Relaxed surfaces of MnAlCo2 (P4/mmm)

Miller indices refer to the conventional cell with roughly a = 2.8 Å, c = 5.7 Å. A slab's termination, or an adsorbate's site, needn't be the most stable one. Unless it was free, the lattice is the bulk crystal's, which may come from another functional.

A (102) slab (10 Al, 20 Co and 10 Mn atoms), relaxed in r2SCAN:
40
Lattice="2.884 0 0 0 16.0803 0 0 0 22.318" pbc="T T F"
Co 1.442 3.899 7.075
Co 1.442 11.939 7.075
Al 0 1.949 7.182
Mn 0 5.963 7.151
Co 1.442 8.019 7.152
Al 0 9.989 7.182
Mn 0 14.003 7.151
Co 1.442 16.059 7.152
Mn 0 3.905 9.109
Co 1.442 5.931 9.125
Mn 0 11.945 9.109
Co 1.442 13.971 9.125
Co 1.442 1.893 9.154
Al 0 7.938 9.184
Co 1.442 9.933 9.154
Al 0 15.979 9.184
Co 1.442 3.854 11.138
Co 1.442 11.894 11.138
Mn 0 1.833 11.159
Al 0 5.853 11.159
Co 1.442 7.853 11.18
Mn 0 9.873 11.159
Al 0 13.894 11.159
Co 1.442 15.893 11.18
Al 0 3.768 13.134
Al 0 11.808 13.134
Co 1.442 1.773 13.164
Co 1.442 5.776 13.193
Mn 0 7.802 13.209
Co 1.442 9.814 13.164
Co 1.442 13.816 13.193
Mn 0 15.842 13.209
Al 0 1.718 15.136
Al 0 9.758 15.136
Co 1.442 3.688 15.166
Mn 0 5.744 15.167
Co 1.442 7.808 15.243
Co 1.442 11.728 15.166
Mn 0 13.784 15.167
Co 1.442 15.848 15.243

A (102) slab with F added as an adsorbate (30 Al, 60 Co, 1 F and 30 Mn atoms, net moment 0.7 μB), relaxed in r2SCAN with the first 72 atoms held:
121
Lattice="8.652 0 0 0 16.0803 0 0 0 22.318" pbc="T T F"
Co 1.442 3.899 5.825
Co 4.326 3.899 5.825
Co 7.21 3.899 5.825
Co 1.442 11.939 5.825
Co 4.326 11.939 5.825
Co 7.21 11.939 5.825
Al 0 1.949 5.932
Al 2.884 1.949 5.932
Al 5.768 1.949 5.932
Mn 0 5.963 5.901
Mn 2.884 5.963 5.901
Mn 5.768 5.963 5.901
Co 1.442 8.019 5.902
Co 4.326 8.019 5.902
Co 7.21 8.019 5.902
Al 0 9.989 5.932
Al 2.884 9.989 5.932
Al 5.768 9.989 5.932
Mn 0 14.003 5.901
Mn 2.884 14.003 5.901
Mn 5.768 14.003 5.901
Co 1.442 16.059 5.902
Co 4.326 16.059 5.902
Co 7.21 16.059 5.902
Co 1.442 1.893 7.904
Co 4.326 1.893 7.904
Co 7.21 1.893 7.904
Mn 0 3.905 7.859
Mn 2.884 3.905 7.859
Mn 5.768 3.905 7.859
Co 1.442 5.931 7.875
Co 4.326 5.931 7.875
Co 7.21 5.931 7.875
Al 0 7.938 7.934
Al 2.884 7.938 7.934
Al 5.768 7.938 7.934
Co 1.442 9.933 7.904
Co 4.326 9.933 7.904
Co 7.21 9.933 7.904
Mn 0 11.945 7.859
Mn 2.884 11.945 7.859
Mn 5.768 11.945 7.859
Co 1.442 13.971 7.875
Co 4.326 13.971 7.875
Co 7.21 13.971 7.875
Al 0 15.979 7.934
Al 2.884 15.979 7.934
Al 5.768 15.979 7.934
Mn 0 1.833 9.909
Mn 2.884 1.833 9.909
Mn 5.768 1.833 9.909
Co 1.442 3.854 9.888
Co 4.326 3.854 9.888
Co 7.21 3.854 9.888
Al 0 5.853 9.909
Al 2.884 5.853 9.909
Al 5.768 5.853 9.909
Co 1.442 7.853 9.93
Co 4.326 7.853 9.93
Co 7.21 7.853 9.93
Mn 0 9.873 9.909
Mn 2.884 9.873 9.909
Mn 5.768 9.873 9.909
Co 1.442 11.894 9.888
Co 4.326 11.894 9.888
Co 7.21 11.894 9.888
Al 0 13.894 9.909
Al 2.884 13.894 9.909
Al 5.768 13.894 9.909
Co 1.442 15.893 9.93
Co 4.326 15.893 9.93
Co 7.21 15.893 9.93
Co 1.442 1.784 11.906
Co 4.33 1.774 11.911
Co 7.206 1.774 11.911
Al 2.887 3.772 11.883
Al 5.768 3.772 11.886
Al 8.649 3.772 11.883
Co 1.442 5.777 11.941
Co 4.327 5.778 11.941
Co 7.209 5.779 11.941
Co 1.442 9.823 11.913
Co 4.325 9.818 11.911
Co 7.211 9.818 11.911
Al 0.017 11.815 11.9
Al 2.867 11.815 11.9
Al 5.768 11.814 11.867
Co 1.442 13.822 11.94
Co 4.32 13.816 11.946
Co 7.216 13.816 11.946
Mn 0.002 7.803 11.958
Mn 2.882 7.803 11.958
Mn 5.768 7.804 11.959
Mn 0.001 15.843 11.959
Mn 2.883 15.843 11.959
Mn 5.768 15.841 11.957
Al 0.003 1.718 13.875
Al 2.881 1.718 13.875
Al 5.768 1.723 13.886
Co 1.442 3.689 13.915
Co 4.32 3.687 13.92
Co 7.215 3.687 13.92
Mn 0 5.745 13.914
Mn 2.884 5.745 13.914
Mn 5.768 5.745 13.913
Al 5.768 9.744 13.881
Al 0 9.754 13.876
Al 2.884 9.754 13.876
Co 4.344 11.716 13.892
Co 7.192 11.716 13.892
Mn 2.905 13.779 13.938
Mn 5.768 13.784 13.918
Mn 8.631 13.779 13.938
Co 1.442 7.806 14.002
Co 4.322 7.805 13.995
Co 7.214 7.805 13.995
Co 1.442 11.707 13.954
Co 1.442 15.854 13.979
Co 4.33 15.854 13.99
Co 7.206 15.854 13.99
F 1.442 13.237 15.304

A (102) slab (30 Al, 60 Co and 30 Mn atoms), relaxed in r2SCAN with the first 72 atoms held:
120
Lattice="8.652 0 0 0 16.0803 0 0 0 22.318" pbc="T T F"
Co 1.442 3.899 5.825
Co 4.326 3.899 5.825
Co 7.21 3.899 5.825
Co 1.442 11.939 5.825
Co 4.326 11.939 5.825
Co 7.21 11.939 5.825
Al 0 1.949 5.932
Al 2.884 1.949 5.932
Al 5.768 1.949 5.932
Mn 0 5.963 5.901
Mn 2.884 5.963 5.901
Mn 5.768 5.963 5.901
Co 1.442 8.019 5.902
Co 4.326 8.019 5.902
Co 7.21 8.019 5.902
Al 0 9.989 5.932
Al 2.884 9.989 5.932
Al 5.768 9.989 5.932
Mn 0 14.003 5.901
Mn 2.884 14.003 5.901
Mn 5.768 14.003 5.901
Co 1.442 16.059 5.902
Co 4.326 16.059 5.902
Co 7.21 16.059 5.902
Co 1.442 1.893 7.904
Co 4.326 1.893 7.904
Co 7.21 1.893 7.904
Mn 0 3.905 7.859
Mn 2.884 3.905 7.859
Mn 5.768 3.905 7.859
Co 1.442 5.931 7.875
Co 4.326 5.931 7.875
Co 7.21 5.931 7.875
Al 0 7.938 7.934
Al 2.884 7.938 7.934
Al 5.768 7.938 7.934
Co 1.442 9.933 7.904
Co 4.326 9.933 7.904
Co 7.21 9.933 7.904
Mn 0 11.945 7.859
Mn 2.884 11.945 7.859
Mn 5.768 11.945 7.859
Co 1.442 13.971 7.875
Co 4.326 13.971 7.875
Co 7.21 13.971 7.875
Al 0 15.979 7.934
Al 2.884 15.979 7.934
Al 5.768 15.979 7.934
Mn 0 1.833 9.909
Mn 2.884 1.833 9.909
Mn 5.768 1.833 9.909
Co 1.442 3.854 9.888
Co 4.326 3.854 9.888
Co 7.21 3.854 9.888
Al 0 5.853 9.909
Al 2.884 5.853 9.909
Al 5.768 5.853 9.909
Co 1.442 7.853 9.93
Co 4.326 7.853 9.93
Co 7.21 7.853 9.93
Mn 0 9.873 9.909
Mn 2.884 9.873 9.909
Mn 5.768 9.873 9.909
Co 1.442 11.894 9.888
Co 4.326 11.894 9.888
Co 7.21 11.894 9.888
Al 0 13.894 9.909
Al 2.884 13.894 9.909
Al 5.768 13.894 9.909
Co 1.442 15.893 9.93
Co 4.326 15.893 9.93
Co 7.21 15.893 9.93
Co 1.442 1.775 11.913
Co 4.326 1.774 11.913
Co 7.21 1.774 11.913
Al 0 3.77 11.884
Al 2.884 3.77 11.884
Al 5.768 3.77 11.884
Co 1.442 5.776 11.942
Co 4.326 5.777 11.942
Co 7.21 5.777 11.942
Co 1.442 9.814 11.914
Co 4.325 9.815 11.913
Co 7.211 9.815 11.913
Al 0.002 11.81 11.884
Al 2.882 11.81 11.884
Al 5.768 11.81 11.882
Co 1.442 13.817 11.942
Co 4.326 13.816 11.942
Co 7.21 13.816 11.942
Mn 0 7.803 11.959
Mn 2.884 7.803 11.959
Mn 5.768 7.803 11.959
Mn 0 15.843 11.958
Mn 2.884 15.843 11.958
Mn 5.768 15.842 11.958
Al 0 1.718 13.885
Al 2.884 1.718 13.885
Al 5.768 1.718 13.885
Co 1.442 3.688 13.917
Co 4.326 3.688 13.918
Co 7.21 3.688 13.918
Mn 0 5.746 13.915
Mn 2.884 5.746 13.915
Mn 5.768 5.747 13.915
Al 0 9.759 13.886
Al 2.884 9.759 13.886
Al 5.768 9.758 13.884
Co 1.442 11.728 13.919
Co 4.327 11.729 13.915
Co 7.209 11.729 13.915
Mn -0.001 13.786 13.916
Mn 2.885 13.786 13.916
Mn 5.768 13.786 13.917
Co 1.442 7.81 13.995
Co 4.326 7.809 13.994
Co 7.21 7.809 13.994
Co 1.442 15.85 13.993
Co 4.326 15.85 13.993
Co 7.21 15.85 13.993
